Relaxed structures: Cu3Au(111) on SrF2(111) (fluorite structure)

The metal film is strained to fit the substrate, and the learned potential PET-MAD placed it. DFT then relaxed the substrate's upper half and the film's two nearest planes, with the rest of the film rigid.

The substrate's slab alone (42 F and 21 Sr atoms), relaxed in r2SCAN+rVV10:
63
Lattice="-10.1882 3.5293 0 -8.1506 -7.0586 0 0 0 28.1416" pbc="T T F"
F -12.219 -4.706 5.5
F -8.144 -4.706 5.5
F -14.257 -1.177 5.5
F -10.181 -1.177 5.5
F -6.106 -1.177 5.5
F -2.031 -1.177 5.5
F -8.144 2.352 5.5
Sr -10.184 -5.882 6.324
Sr -16.297 -2.353 6.324
Sr -12.222 -2.353 6.324
Sr -8.146 -2.353 6.324
Sr -4.071 -2.353 6.324
Sr -10.184 1.176 6.324
Sr -6.109 1.176 6.324
F -18.333 -3.529 7.172
F -14.258 -3.529 7.172
F -10.183 -3.529 7.172
F -6.107 -3.529 7.172
F -12.22 0.001 7.172
F -8.145 0.001 7.172
F -4.07 0.001 7.172
F -10.187 -5.883 8.812
F -16.3 -2.354 8.812
F -12.224 -2.354 8.812
F -8.149 -2.354 8.812
F -4.074 -2.354 8.812
F -10.187 1.176 8.812
F -6.111 1.176 8.812
Sr -14.263 -3.529 9.662
Sr -10.188 -3.529 9.662
Sr -6.113 -3.529 9.662
Sr -12.226 0 9.662
Sr -8.151 0 9.662
Sr -4.075 0 9.662
Sr 0 0 9.662
F -12.225 -4.706 10.514
F -8.149 -4.706 10.514
F -14.262 -1.176 10.514
F -10.187 -1.176 10.514
F -6.112 -1.176 10.514
F -2.036 -1.176 10.514
F -8.149 2.353 10.514
F -14.262 -3.533 12.153
F -10.187 -3.533 12.153
F -6.111 -3.533 12.153
F -12.224 -0.004 12.153
F -8.149 -0.004 12.153
F -4.074 -0.004 12.153
F -10.187 3.525 12.153
Sr -12.226 -4.708 13.002
Sr -8.151 -4.708 13.002
Sr -14.264 -1.179 13.002
Sr -10.189 -1.179 13.002
Sr -6.114 -1.179 13.002
Sr -2.038 -1.179 13.002
Sr -8.151 2.35 13.002
F -10.188 -5.885 13.824
F -16.301 -2.355 13.824
F -12.226 -2.355 13.824
F -8.15 -2.355 13.824
F -4.075 -2.355 13.824
F -10.188 1.174 13.824
F -6.113 1.174 13.824

The strained film alone (16 Au and 48 Cu atoms), relaxed in r2SCAN+rVV10:
64
Lattice="-10.1882 3.5293 0 -8.1506 -7.0586 0 0 0 28.1416" pbc="T T F"
Au -8.212 -6.879 16.154
Au -13.306 -5.114 16.154
Au -4.137 -3.35 16.154
Au -9.231 -1.585 16.154
Cu -10.731 -5.915 16.255
Cu -6.118 -5.179 16.255
Cu -15.825 -4.151 16.255
Cu -8.805 -4.248 16.256
Cu -11.213 -3.414 16.255
Cu -13.899 -2.483 16.256
Cu -6.656 -2.386 16.255
Cu -2.043 -1.65 16.255
Cu -4.73 -0.719 16.255
Cu -11.75 -0.621 16.255
Cu -7.137 0.115 16.255
Cu -9.824 1.046 16.255
Cu -9.218 -5.716 18.299
Cu -11.796 -4.823 18.299
Cu -14.312 -3.951 18.299
Au -7.193 -3.937 18.278
Cu -16.89 -3.058 18.299
Cu -9.734 -3.037 18.299
Au -12.287 -2.173 18.278
Cu -5.143 -2.187 18.299
Cu -14.828 -1.272 18.299
Cu -7.72 -1.294 18.299
Cu -10.237 -0.422 18.299
Au -3.118 -0.408 18.278
Cu -12.814 0.471 18.299
Cu -5.658 0.492 18.299
Au -8.212 1.357 18.278
Cu -10.752 2.257 18.299
Cu -7.701 -5.407 20.368
Au -10.248 -4.525 20.368
Cu -12.795 -3.642 20.368
Cu -5.664 -3.642 20.368
Au -15.342 -2.76 20.368
Cu -8.211 -2.76 20.368
Cu -10.758 -1.878 20.368
Cu -3.626 -1.878 20.368
Cu -13.305 -0.995 20.368
Au -6.173 -0.995 20.368
Cu -8.72 -0.113 20.368
Cu -1.589 -0.113 20.368
Au -11.267 0.769 20.368
Cu -4.135 0.769 20.368
Cu -6.683 1.652 20.368
Cu -9.23 2.534 20.368
Au -8.211 -6.878 22.513
Cu -10.758 -5.995 22.513
Au -13.305 -5.113 22.513
Cu -6.173 -5.113 22.513
Cu -15.852 -4.231 22.513
Cu -8.72 -4.231 22.513
Cu -11.267 -3.348 22.513
Au -4.136 -3.348 22.513
Cu -13.814 -2.466 22.513
Cu -6.683 -2.466 22.513
Au -9.23 -1.584 22.513
Cu -2.098 -1.584 22.513
Cu -11.777 -0.701 22.513
Cu -4.645 -0.701 22.513
Cu -7.192 0.181 22.513
Cu -9.739 1.063 22.513
